Relaxed structures from a DFT study of an adlayer of CH3CH(CH2)CH3 on Al-terminated γ-TiAl(110)

They can include metastable forms and reference structures, such as a clean host or a free molecule. Learned potentials proposed many of the starting structures, and made any amorphous part.

A slab (Al48C16H36Ti36), relaxed in rev-vdW-DF2 with the first 48 atoms held:
136
Lattice="12.1905 0 0 -4.0635 11.2331 0 0 0 27.5" pbc="T T F"
Al 0 1.404 6
Al 4.064 1.404 6
Al 8.127 1.404 6
Al 0 4.212 6
Al 4.064 4.212 6
Al 8.127 4.212 6
Al 0 7.021 6
Al 4.064 7.021 6
Al 8.127 7.021 6
Al 0 9.829 6
Al 4.064 9.829 6
Al 8.127 9.829 6
Ti 2.032 0 7.404
Ti 6.095 0 7.404
Ti 10.159 0 7.404
Ti 2.032 2.808 7.404
Ti 6.095 2.808 7.404
Ti 10.159 2.808 7.404
Ti -2.032 5.617 7.404
Ti 2.032 5.617 7.404
Ti 6.095 5.617 7.404
Ti -2.032 8.425 7.404
Ti 2.032 8.425 7.404
Ti 6.095 8.425 7.404
Al 0 1.404 8.808
Al 4.064 1.404 8.808
Al 8.127 1.404 8.808
Al 0 4.212 8.808
Al 4.064 4.212 8.808
Al 8.127 4.212 8.808
Al 0 7.021 8.808
Al 4.064 7.021 8.808
Al 8.127 7.021 8.808
Al 0 9.829 8.808
Al 4.064 9.829 8.808
Al 8.127 9.829 8.808
Ti 2.032 0 10.212
Ti 6.095 0 10.212
Ti 10.159 0 10.212
Ti 2.032 2.808 10.212
Ti 6.095 2.808 10.212
Ti 10.159 2.808 10.212
Ti -2.032 5.617 10.212
Ti 2.032 5.617 10.212
Ti 6.095 5.617 10.212
Ti -2.032 8.425 10.212
Ti 2.032 8.425 10.212
Ti 6.095 8.425 10.212
Al 0.013 1.432 11.629
Al 8.109 1.368 11.617
Al -0.005 4.217 11.635
Al 4.075 4.245 11.645
Al 8.124 4.189 11.625
Al 0 7.012 11.625
Al 8.14 7.025 11.6
Al 0.001 9.815 11.613
Al 4.05 9.806 11.642
Al 8.144 9.85 11.603
Al 4.062 1.418 11.656
Al 4.05 7.017 11.701
Ti 2.034 0.037 12.995
Ti 10.206 0.001 13.011
Ti 6.104 2.778 13.04
Ti 10.104 2.784 13.02
Ti 6.184 5.613 13.013
Ti 10.11 5.592 13.035
Ti -2.045 8.439 13.015
Ti 6.146 8.448 12.986
Ti 2.052 2.896 13.083
Ti 1.981 11.172 13.082
Ti 1.968 5.63 13.162
Ti 1.97 8.394 13.158
Al 8.11 1.313 14.311
Al 4.232 4.287 14.339
Al 8.157 7.05 14.339
Al -0.094 9.832 14.304
Al 4.166 9.792 14.323
Al 8.165 9.854 14.327
Al 0.034 1.422 14.357
Al -0.131 4.168 14.353
Al -0.2 7.003 14.376
Al 4.101 1.435 14.725
Al 8.151 4.214 14.692
H 2.467 6.107 15.111
C 1.764 7.003 15.135
H 2.446 7.913 15.14
Al 5.346 7.089 15.165
H -0.015 6.872 16.486
H 10.194 3.168 16.628
C 1.106 6.965 16.573
C 3.499 1.29 16.675
H 2.564 1.883 16.697
C 8.14 3.862 16.685
H 3.177 0.236 16.797
H 7.516 2.958 16.803
H 1.29 4.8 16.823
H 1.007 9.136 16.767
H 5.854 9.829 16.782
H 5.246 3.477 16.916
H -2.003 5.669 16.927
H 6.263 0.987 16.951
H 7.76 8.089 17.055
H 7.586 4.669 17.203
C 5.108 7.061 17.155
H 4.022 7.146 17.331
C 9.504 3.641 17.359
C 1.537 5.73 17.362
C 1.331 8.259 17.35
H 2.624 5.738 17.527
H 5.373 6.032 17.466
H 2.396 8.399 17.586
C 4.404 1.695 17.847
C 4.697 3.195 17.831
C 10.121 4.974 17.781
C 5.469 9.524 17.77
H 4.378 9.686 17.77
C 5.693 0.872 17.889
H 3.763 3.776 17.859
H 1.408 11.034 18.009
C 7.346 7.872 18.057
C 5.83 8.069 18.076
H 9.018 1.704 18.244
H -1.061 4.832 18.198
H 1.041 5.707 18.343
H 7.618 6.836 18.311
H 0.766 8.245 18.294
H 5.906 10.207 18.517
C 9.403 2.689 18.556
H 9.502 5.456 18.556
H 6.343 1.18 18.723
H 5.317 3.499 18.69
H 3.853 1.485 18.787
H 7.849 8.544 18.77
H 10.386 2.534 19.031
H 5.492 7.859 19.11
H 8.715 3.093 19.317

A slab (Al48C20H45Ti36), relaxed in rev-vdW-DF2 with the first 48 atoms held:
149
Lattice="12.1905 0 0 -4.0635 11.2331 0 0 0 27.5" pbc="T T F"
Al 0 1.404 6
Al 4.064 1.404 6
Al 8.127 1.404 6
Al 0 4.212 6
Al 4.064 4.212 6
Al 8.127 4.212 6
Al 0 7.021 6
Al 4.064 7.021 6
Al 8.127 7.021 6
Al 0 9.829 6
Al 4.064 9.829 6
Al 8.127 9.829 6
Ti 2.032 0 7.404
Ti 6.095 0 7.404
Ti 10.159 0 7.404
Ti 2.032 2.808 7.404
Ti 6.095 2.808 7.404
Ti 10.159 2.808 7.404
Ti -2.032 5.617 7.404
Ti 2.032 5.617 7.404
Ti 6.095 5.617 7.404
Ti -2.032 8.425 7.404
Ti 2.032 8.425 7.404
Ti 6.095 8.425 7.404
Al 0 1.404 8.808
Al 4.064 1.404 8.808
Al 8.127 1.404 8.808
Al 0 4.212 8.808
Al 4.064 4.212 8.808
Al 8.127 4.212 8.808
Al 0 7.021 8.808
Al 4.064 7.021 8.808
Al 8.127 7.021 8.808
Al 0 9.829 8.808
Al 4.064 9.829 8.808
Al 8.127 9.829 8.808
Ti 2.032 0 10.212
Ti 6.095 0 10.212
Ti 10.159 0 10.212
Ti 2.032 2.808 10.212
Ti 6.095 2.808 10.212
Ti 10.159 2.808 10.212
Ti -2.032 5.617 10.212
Ti 2.032 5.617 10.212
Ti 6.095 5.617 10.212
Ti -2.032 8.425 10.212
Ti 2.032 8.425 10.212
Ti 6.095 8.425 10.212
Al 0.011 1.433 11.647
Al 8.114 1.369 11.623
Al -0.001 4.224 11.619
Al 4.071 4.236 11.644
Al 8.125 4.179 11.615
Al 0.006 7.017 11.614
Al 8.133 7.024 11.589
Al 0.003 9.822 11.615
Al 4.05 9.808 11.639
Al 8.14 9.848 11.595
Al 4.066 1.416 11.661
Al 4.05 7.014 11.704
Ti 2.015 0.039 13.014
Ti 10.205 -0.001 13.02
Ti 10.113 2.789 13.003
Ti 6.192 5.589 13.009
Ti 10.101 5.582 13.002
Ti -2.051 8.444 12.99
Ti 6.139 8.451 12.984
Ti 6.115 2.782 13.055
Ti 2.035 2.889 13.088
Ti 2 11.173 13.084
Ti 1.971 5.631 13.174
Ti 1.965 8.4 13.177
Al 8.147 1.339 14.337
Al -0.139 4.182 14.303
Al 4.202 4.264 14.327
Al -0.224 7.004 14.34
Al 8.137 7.047 14.324
Al -0.113 9.839 14.301
Al 4.16 9.808 14.325
Al 8.162 9.825 14.303
Al 8.208 4.217 14.729
Al 0.262 1.395 14.778
Al 4.031 1.441 14.752
Al 5.232 7.078 15.1
H 2.393 6.082 15.178
C 1.687 6.968 15.188
H 2.345 7.885 15.247
H -0.22 6.843 16.363
H 9.651 6.632 16.562
C 0.893 6.879 16.558
C -0.177 1.496 16.749
H 1.047 4.694 16.682
C 3.777 1.197 16.752
H 6.575 1.188 16.825
H 11.067 2.07 16.771
C 8.268 4.175 16.757
H 3.633 0.107 16.883
H 2.775 1.637 16.91
H 5.355 3.536 16.866
H 3.622 6.712 16.95
H 0.963 9.043 16.871
H 5.295 9.739 16.888
H -2.603 10.45 16.855
H 8.069 3.122 17.03
H 10.424 4.277 16.967
C 4.706 6.896 17.019
H 7.093 10.77 16.99
H 7.392 4.742 17.125
H 0.577 2.142 17.244
H 3.575 9.424 17.221
C 1.168 5.583 17.324
H 5.136 5.934 17.352
C 1.074 8.109 17.445
C 9.526 4.652 17.503
C 11.828 0.206 17.566
C 9.611 6.177 17.566
H 2.197 5.57 17.714
H 7.094 8.166 17.733
C 4.587 9.378 17.654
C 6.082 1.004 17.796
C 4.724 1.703 17.848
C 4.868 3.222 17.806
C -3.116 10.688 17.802
H 3.882 3.712 17.859
H 2.071 8.109 17.907
H 1.906 11.147 17.904
H -1.691 6.511 18.126
H 8.73 6.585 18.083
C 4.963 7.964 18.099
H 0.477 5.486 18.175
H 0.325 8.113 18.252
H -3.292 9.742 18.34
H 1.64 0.064 18.406
H 4.62 10.091 18.492
H 6.754 1.359 18.594
H 5.485 3.598 18.639
C 6.414 7.919 18.567
H 10.14 0.921 18.756
H 4.265 1.448 18.827
C 11.148 0.506 18.907
H 9.51 2.992 18.928
C 9.565 4.089 18.93
H 6.677 6.915 18.934
H 4.329 7.712 18.974
H 6.603 8.638 19.378
H 11.736 1.249 19.472
H 10.488 4.381 19.459
H 8.708 4.469 19.512
H 6.993 10.837 19.531

A slab (Al48C20H45Ti36), relaxed in rev-vdW-DF2 with the first 48 atoms held:
149
Lattice="12.1905 0 0 -4.0635 11.2331 0 0 0 27.5" pbc="T T F"
Al 0 1.404 6
Al 4.064 1.404 6
Al 8.127 1.404 6
Al 0 4.212 6
Al 4.064 4.212 6
Al 8.127 4.212 6
Al 0 7.021 6
Al 4.064 7.021 6
Al 8.127 7.021 6
Al 0 9.829 6
Al 4.064 9.829 6
Al 8.127 9.829 6
Ti 2.032 0 7.404
Ti 6.095 0 7.404
Ti 10.159 0 7.404
Ti 2.032 2.808 7.404
Ti 6.095 2.808 7.404
Ti 10.159 2.808 7.404
Ti -2.032 5.617 7.404
Ti 2.032 5.617 7.404
Ti 6.095 5.617 7.404
Ti -2.032 8.425 7.404
Ti 2.032 8.425 7.404
Ti 6.095 8.425 7.404
Al 0 1.404 8.808
Al 4.064 1.404 8.808
Al 8.127 1.404 8.808
Al 0 4.212 8.808
Al 4.064 4.212 8.808
Al 8.127 4.212 8.808
Al 0 7.021 8.808
Al 4.064 7.021 8.808
Al 8.127 7.021 8.808
Al 0 9.829 8.808
Al 4.064 9.829 8.808
Al 8.127 9.829 8.808
Ti 2.032 0 10.212
Ti 6.095 0 10.212
Ti 10.159 0 10.212
Ti 2.032 2.808 10.212
Ti 6.095 2.808 10.212
Ti 10.159 2.808 10.212
Ti -2.032 5.617 10.212
Ti 2.032 5.617 10.212
Ti 6.095 5.617 10.212
Ti -2.032 8.425 10.212
Ti 2.032 8.425 10.212
Ti 6.095 8.425 10.212
Al 8.119 1.367 11.621
Al -0.001 4.227 11.618
Al 4.067 4.24 11.627
Al 8.123 4.177 11.617
Al 0.001 7.016 11.623
Al 8.138 7.022 11.592
Al -0.003 9.821 11.626
Al 4.054 9.809 11.649
Al 8.143 9.844 11.597
Al 0.013 1.434 11.651
Al 4.062 1.407 11.653
Al 4.049 7.021 11.699
Ti 2.021 0.031 13.024
Ti 10.213 -0.001 13.022
Ti 6.101 2.769 13.008
Ti 10.111 2.796 13.019
Ti 6.175 5.595 12.977
Ti 10.09 5.57 13.034
Ti -2.053 8.43 13.004
Ti 6.144 8.448 12.988
Ti 2.046 2.893 13.07
Ti 1.997 11.165 13.086
Ti 1.983 5.645 13.164
Ti 1.962 8.408 13.174
Al 8.142 1.338 14.329
Al -0.105 4.189 14.292
Al 4.204 4.282 14.301
Al 8.141 7.032 14.33
Al -0.124 9.845 14.33
Al 4.175 9.807 14.34
Al 8.162 9.82 14.306
Al -0.216 7.001 14.361
Al 0.266 1.411 14.744
Al 3.944 1.422 14.749
Al 8.14 4.182 14.699
H 2.436 6.107 15.144
Al 5.245 7 15.095
C 1.719 6.989 15.165
H 2.375 7.912 15.207
H -0.123 6.798 16.432
H 2.146 11.185 16.488
C 0.994 6.899 16.572
C -0.197 1.51 16.701
C 4.077 1.8 16.737
H 11.005 2.003 16.712
C 7.743 4.169 16.685
H 1.212 4.729 16.749
H 10.472 4.686 16.712
H 4.682 2.726 16.837
H 6.823 3.559 16.771
H 0.814 9.057 16.835
H -2.353 10.758 16.841
H 7.313 10.682 16.918
H 3.045 2.092 17.016
H 7.441 5.197 16.959
C 4.886 7.025 17.058
H 7.597 7.79 17.112
H 0.503 2.216 17.194
H 3.795 7.142 17.155
C 1.386 5.639 17.347
H 9.136 2.668 17.36
C 1.162 8.174 17.394
H 5.474 9.082 17.421
C 11.934 0.208 17.512
C 6.076 0.414 17.479
H 6.704 1.321 17.504
H 5.114 6.019 17.463
H 2.452 5.659 17.616
H -0.051 11.072 17.633
C 4.61 0.765 17.741
C 8.796 3.673 17.684
C 10.017 4.595 17.712
H 2.217 8.345 17.651
C -2.915 10.903 17.78
C 5.579 8.097 17.92
H 9.722 5.609 18.036
C 7.07 7.803 18.083
H 2.403 10.95 18.239
H 0.795 5.561 18.271
H 0.583 8.11 18.328
H -2.933 9.942 18.317
H 1.712 0.389 18.396
H -1.405 4.222 18.407
H 10.127 0.716 18.636
H 7.215 6.817 18.555
H 7.562 8.555 18.716
C 11.168 0.41 18.825
H 7.356 2.847 19.113
C 8.218 3.53 19.098
C 4.438 1.264 19.182
H 3.854 8.467 19.221
H 5.024 2.185 19.339
C 4.919 8.201 19.301
H 11.648 1.201 19.426
H 3.386 1.502 19.403
H 7.085 10.725 19.434
H 7.876 4.509 19.474
H 8.972 3.142 19.803
H 4.983 7.235 19.829
H 4.781 0.515 19.913
H 5.409 8.963 19.927

A slab (Al48C20H45Ti36), relaxed in rev-vdW-DF2 with the first 48 atoms held:
149
Lattice="12.1905 0 0 -4.0635 11.2331 0 0 0 27.5" pbc="T T F"
Al 0 1.404 6
Al 4.064 1.404 6
Al 8.127 1.404 6
Al 0 4.212 6
Al 4.064 4.212 6
Al 8.127 4.212 6
Al 0 7.021 6
Al 4.064 7.021 6
Al 8.127 7.021 6
Al 0 9.829 6
Al 4.064 9.829 6
Al 8.127 9.829 6
Ti 2.032 0 7.404
Ti 6.095 0 7.404
Ti 10.159 0 7.404
Ti 2.032 2.808 7.404
Ti 6.095 2.808 7.404
Ti 10.159 2.808 7.404
Ti -2.032 5.617 7.404
Ti 2.032 5.617 7.404
Ti 6.095 5.617 7.404
Ti -2.032 8.425 7.404
Ti 2.032 8.425 7.404
Ti 6.095 8.425 7.404
Al 0 1.404 8.808
Al 4.064 1.404 8.808
Al 8.127 1.404 8.808
Al 0 4.212 8.808
Al 4.064 4.212 8.808
Al 8.127 4.212 8.808
Al 0 7.021 8.808
Al 4.064 7.021 8.808
Al 8.127 7.021 8.808
Al 0 9.829 8.808
Al 4.064 9.829 8.808
Al 8.127 9.829 8.808
Ti 2.032 0 10.212
Ti 6.095 0 10.212
Ti 10.159 0 10.212
Ti 2.032 2.808 10.212
Ti 6.095 2.808 10.212
Ti 10.159 2.808 10.212
Ti -2.032 5.617 10.212
Ti 2.032 5.617 10.212
Ti 6.095 5.617 10.212
Ti -2.032 8.425 10.212
Ti 2.032 8.425 10.212
Ti 6.095 8.425 10.212
Al -0.014 1.375 11.633
Al 4.068 1.426 11.63
Al 0.004 4.197 11.599
Al 4.059 4.215 11.629
Al 8.134 4.242 11.636
Al 0.015 7.026 11.606
Al 4.058 7.016 11.617
Al 4.063 9.824 11.612
Al 8.124 9.785 11.634
Al 0.007 9.862 11.591
Al 8.137 1.414 11.656
Al 8.118 7.016 11.704
Ti 6.101 0.052 13.018
Ti 1.981 2.783 13.023
Ti 10.182 2.795 13.022
Ti -1.936 5.616 13.023
Ti 1.987 5.597 13.021
Ti -1.953 8.42 13.024
Ti 1.999 8.46 12.996
Ti -2.04 11.217 13.026
Ti 6.121 2.89 13.084
Ti 6.103 11.155 13.053
Ti 6.015 5.637 13.168
Ti 6.012 8.393 13.158
Al 4.058 1.428 14.344
Al 0.014 4.204 14.314
Al 3.945 4.176 14.325
Al 8.25 4.269 14.307
Al 8.227 9.73 14.31
Al 0.03 9.893 14.282
Al 3.958 9.853 14.293
Al 3.821 7.023 14.37
Al -0.069 1.357 14.734
Al 8.268 1.431 14.722
Al 0.09 7.041 14.711
Al 9.249 6.947 15.138
C 5.769 7.031 15.147
H 6.455 6.127 15.169
H 6.457 7.934 15.158
H 3.912 7.043 16.407
C 5.033 7.039 16.548
H 2.302 0.039 16.593
H 5.865 2.615 16.56
C 8.265 1.29 16.742
H 2.144 2.659 16.686
C 0.063 7.599 16.67
H -0.455 8.581 16.673
C -0.283 1.197 16.751
H -1.524 4.669 16.8
H 4.899 4.877 16.812
H 2.138 8.201 16.826
H 5.071 9.214 16.762
H 11.339 0.255 16.885
H 9.013 0.499 16.943
H 6.419 0.179 16.967
H 11.194 2.004 16.998
H 2.052 5.683 17.004
H 8.713 2.22 17.146
C 8.873 6.833 17.108
H -0.61 6.927 17.224
H 8.196 4.786 17.287
C 5.307 5.76 17.332
H 7.884 7.294 17.267
H 6.384 5.598 17.446
C 5.296 8.311 17.354
C 6.968 0.982 17.502
C 1.368 7.717 17.465
C 1.822 0.03 17.587
C 6.063 2.211 17.567
H -2.606 7.524 17.599
C 0.886 1.23 17.747
C 1.658 2.548 17.671
H 6.347 8.379 17.67
H -2.79 10.31 17.678
H 0.984 3.409 17.806
C 10.258 4.774 17.82
C 8.894 5.464 17.824
C 1.861 6.331 17.878
H 5.094 1.983 18.042
H 6.548 3.008 18.157
H 2.618 0.036 18.35
H 10.183 3.765 18.257
H 4.851 5.803 18.332
H 4.664 8.327 18.255
H 2.442 2.605 18.445
H -1.206 5.34 18.424
H 0.861 9.619 18.413
H 1.1 5.829 18.497
H 2.781 6.387 18.48
C 1.178 8.604 18.701
H 0.451 1.167 18.766
C 7.272 0.482 18.921
H 3.816 10.797 18.9
C 8.409 5.594 19.275
H 7.419 6.067 19.342
H 2.108 8.693 19.287
H 0.4 8.182 19.359
H 6.35 0.268 19.484
H 7.841 1.247 19.477
H 8.353 4.61 19.769
H 9.114 6.22 19.848

A slab (Al48C20H45Ti36), relaxed in rev-vdW-DF2 with the first 48 atoms held:
149
Lattice="12.1905 0 0 -4.0635 11.2331 0 0 0 27.5" pbc="T T F"
Al 0 1.404 6
Al 4.064 1.404 6
Al 8.127 1.404 6
Al 0 4.212 6
Al 4.064 4.212 6
Al 8.127 4.212 6
Al 0 7.021 6
Al 4.064 7.021 6
Al 8.127 7.021 6
Al 0 9.829 6
Al 4.064 9.829 6
Al 8.127 9.829 6
Ti 2.032 0 7.404
Ti 6.095 0 7.404
Ti 10.159 0 7.404
Ti 2.032 2.808 7.404
Ti 6.095 2.808 7.404
Ti 10.159 2.808 7.404
Ti -2.032 5.617 7.404
Ti 2.032 5.617 7.404
Ti 6.095 5.617 7.404
Ti -2.032 8.425 7.404
Ti 2.032 8.425 7.404
Ti 6.095 8.425 7.404
Al 0 1.404 8.808
Al 4.064 1.404 8.808
Al 8.127 1.404 8.808
Al 0 4.212 8.808
Al 4.064 4.212 8.808
Al 8.127 4.212 8.808
Al 0 7.021 8.808
Al 4.064 7.021 8.808
Al 8.127 7.021 8.808
Al 0 9.829 8.808
Al 4.064 9.829 8.808
Al 8.127 9.829 8.808
Ti 2.032 0 10.212
Ti 6.095 0 10.212
Ti 10.159 0 10.212
Ti 2.032 2.808 10.212
Ti 6.095 2.808 10.212
Ti 10.159 2.808 10.212
Ti -2.032 5.617 10.212
Ti 2.032 5.617 10.212
Ti 6.095 5.617 10.212
Ti -2.032 8.425 10.212
Ti 2.032 8.425 10.212
Ti 6.095 8.425 10.212
Al -0.013 1.371 11.628
Al 4.07 1.427 11.629
Al -0.001 4.196 11.58
Al 4.062 4.217 11.626
Al 8.131 4.245 11.639
Al 0.011 7.029 11.603
Al 4.063 7.017 11.617
Al 4.067 9.825 11.612
Al 8.123 9.782 11.64
Al 0.005 9.86 11.6
Al 8.139 1.416 11.66
Al 8.117 7.016 11.712
Ti 6.098 0.059 13.015
Ti 1.99 2.781 12.993
Ti 10.193 2.795 13.02
Ti -1.936 5.618 13.023
Ti 1.987 5.592 12.991
Ti 1.996 8.467 12.984
Ti -2.035 11.214 13.019
Ti 6.115 2.899 13.093
Ti -1.937 8.423 13.051
Ti 6.118 11.149 13.062
Ti 6.001 5.637 13.198
Ti 6.008 8.387 13.185
Al 0.006 4.203 14.273
Al 3.918 4.169 14.327
Al 8.247 4.277 14.307
Al 8.214 9.749 14.318
Al 0.025 9.883 14.308
Al 3.952 9.859 14.28
Al 4.045 1.425 14.352
Al 3.791 7.023 14.357
Al -0.112 1.342 14.748
Al 8.25 1.434 14.695
Al 0.096 7.046 14.737
Al 9.19 6.98 15.107
C 5.68 7.025 15.248
H 6.337 6.115 15.337
H 6.377 7.914 15.258
H 3.731 7.288 16.352
H 1.697 9.286 16.549
H 6.077 2.895 16.566
C 4.827 7.115 16.583
H -1.999 10.966 16.62
C 8.312 1.287 16.709
C 0.094 1.793 16.726
H 0.773 2.67 16.73
C 0.361 6.878 16.74
H 4.542 4.956 16.798
H 5.141 9.264 16.825
H 8.949 0.398 16.881
H 10.078 4.471 16.876
H 1.373 6.447 16.885
H 6.353 0.423 16.984
H 11.287 2.182 17.007
H 7.69 10.278 16.993
H 8.896 2.144 17.092
H -0.336 6.084 17.059
C 8.844 7 17.077
H 8.029 7.725 17.243
H 7.717 5.178 17.315
H -0.672 8.706 17.281
C 4.84 5.829 17.403
C 5.205 8.337 17.418
H 2.7 1.169 17.456
C 7.006 1.152 17.502
H -2.453 7.49 17.509
C 2.003 0.319 17.554
C 6.252 2.479 17.572
C 0.195 8.114 17.641
C 1.423 9.017 17.583
C 0.572 0.798 17.799
H 5.84 5.627 17.804
C 8.539 5.7 17.844
H 6.236 8.248 17.787
C 9.72 4.73 17.887
C 7.748 10.845 17.942
H 2.289 8.5 18.031
H 5.274 2.363 18.07
H 6.834 3.22 18.146
H 1.263 9.947 18.148
H 4.135 5.909 18.246
H 6.726 11.174 18.188
H 4.538 8.436 18.287
H 9.437 3.794 18.394
H -1.625 5.16 18.445
H -1.706 10.912 18.378
H 8.087 10.146 18.725
H 0.568 1.335 18.77
C 7.276 0.629 18.919
H 3.709 10.879 18.896
C -0.075 7.739 19.104
H -0.997 7.152 19.215
C 8.076 5.998 19.277
H 7.21 6.677 19.299
H 6.344 0.526 19.501
H 7.936 1.325 19.462
H 0.757 7.131 19.499
H -0.168 8.637 19.736
H 7.798 5.074 19.811
H 8.887 6.482 19.844

A slab (Al48C24H54Ti36), relaxed in rev-vdW-DF2 with the first 48 atoms held:
162
Lattice="12.1905 0 0 -4.0635 11.2331 0 0 0 27.5" pbc="T T F"
Al 0 1.404 6
Al 4.064 1.404 6
Al 8.127 1.404 6
Al 0 4.212 6
Al 4.064 4.212 6
Al 8.127 4.212 6
Al 0 7.021 6
Al 4.064 7.021 6
Al 8.127 7.021 6
Al 0 9.829 6
Al 4.064 9.829 6
Al 8.127 9.829 6
Ti 2.032 0 7.404
Ti 6.095 0 7.404
Ti 10.159 0 7.404
Ti 2.032 2.808 7.404
Ti 6.095 2.808 7.404
Ti 10.159 2.808 7.404
Ti -2.032 5.617 7.404
Ti 2.032 5.617 7.404
Ti 6.095 5.617 7.404
Ti -2.032 8.425 7.404
Ti 2.032 8.425 7.404
Ti 6.095 8.425 7.404
Al 0 1.404 8.808
Al 4.064 1.404 8.808
Al 8.127 1.404 8.808
Al 0 4.212 8.808
Al 4.064 4.212 8.808
Al 8.127 4.212 8.808
Al 0 7.021 8.808
Al 4.064 7.021 8.808
Al 8.127 7.021 8.808
Al 0 9.829 8.808
Al 4.064 9.829 8.808
Al 8.127 9.829 8.808
Ti 2.032 0 10.212
Ti 6.095 0 10.212
Ti 10.159 0 10.212
Ti 2.032 2.808 10.212
Ti 6.095 2.808 10.212
Ti 10.159 2.808 10.212
Ti -2.032 5.617 10.212
Ti 2.032 5.617 10.212
Ti 6.095 5.617 10.212
Ti -2.032 8.425 10.212
Ti 2.032 8.425 10.212
Ti 6.095 8.425 10.212
Al -0.001 1.426 11.643
Al 4.065 1.411 11.567
Al 8.126 1.379 11.645
Al 4.087 4.237 11.605
Al 8.132 4.208 11.617
Al -0.017 6.965 11.623
Al 8.134 7.018 11.608
Al 4.071 7.081 11.601
Al -0.027 9.803 11.604
Al 8.134 9.832 11.613
Al -0.018 4.188 11.705
Al 4.079 9.845 11.707
Ti 2.076 0.012 12.965
Ti 2.135 2.834 13.018
Ti 6.056 2.796 12.973
Ti 2.098 5.636 12.999
Ti 6.071 5.716 13.004
Ti -2.002 8.326 13.032
Ti 1.939 8.413 13.015
Ti 1.933 11.201 13.008
Ti 6.159 8.497 13.137
Ti 10.255 0.045 13.188
Ti 10.056 2.748 13.203
Ti 10.118 5.529 13.166
Al 7.907 1.302 14.325
Al 4.072 1.428 14.257
Al 0.203 1.477 14.317
Al 7.885 4.192 14.332
Al 0.07 6.951 14.324
Al 8.131 7.013 14.28
Al 3.979 7.122 14.262
Al 8.372 9.847 14.337
Al 4.101 4.237 14.692
Al -0.098 9.794 14.687
Al 1.082 4.185 15.087
Al 2.911 9.756 15.135
C 9.783 4.138 15.221
H -1.688 5.012 15.222
H 5.733 8.957 15.175
C 6.431 9.849 15.153
H 5.757 10.761 15.182
H 10.426 3.211 15.281
H 5.696 5.206 16.33
H 7.888 4.41 16.395
H 8.309 9.952 16.374
C 7.198 9.833 16.537
C 8.986 4.229 16.59
C 4.67 4.849 16.562
C -0.327 10.41 16.615
H -1.211 11.075 16.589
H 7.362 7.657 16.668
H 11.068 0.74 16.843
H 1.915 1.785 16.829
H 8.722 2.069 16.816
H 4.097 5.777 16.756
H 9.385 6.358 16.797
H 0.531 11.081 16.799
H -2.192 8.449 16.889
H 4.602 2.038 16.992
H 6.255 2.649 17.148
C 0.911 4.336 17.078
H 1.951 7.255 17.095
C 3.189 9.771 17.125
H 0.225 5.171 17.305
C 7.055 8.516 17.289
H 3.957 10.544 17.305
C 9.024 2.946 17.414
H 1.907 4.701 17.392
C 9.423 5.441 17.405
H 4.348 7.971 17.371
C 6.833 11.038 17.398
H -0.371 2.655 17.455
H 2.262 10.214 17.532
C 5.271 2.622 17.643
H 6.015 8.347 17.578
H 0.206 8.584 17.626
H 5.772 11.006 17.684
H 10.033 2.76 17.8
H -1.731 5.317 17.751
C -0.474 9.433 17.79
C 1.614 2.016 17.864
C 0.535 3.097 17.906
C 4.725 4.031 17.86
C 3.552 8.503 17.924
C -1.888 8.874 17.859
C 2.415 7.493 18.066
H -2.591 9.684 18.118
H 3.695 3.936 18.249
H 7.671 8.517 18.198
H 1.262 1.083 18.331
H 8.339 3.024 18.272
H 8.778 5.581 18.286
H 7.437 11.059 18.318
H 2.515 2.333 18.41
H 2.793 6.552 18.497
H 5.377 2.07 18.592
H 6.587 4.886 18.606
H -1.981 8.09 18.628
H 1.636 7.867 18.746
C 5.538 4.773 18.93
H 5.139 5.785 19.103
C -0.12 10.089 19.131
H 0.91 10.476 19.14
C 4.078 8.861 19.32
H 4.949 9.531 19.277
H -0.795 10.939 19.328
C 0.213 3.457 19.361
H -0.606 4.19 19.43
H 1.098 3.902 19.845
H -0.078 2.567 19.943
H 5.537 4.233 19.891
H 4.371 7.961 19.886
H 3.291 9.377 19.895
H -0.221 9.376 19.968
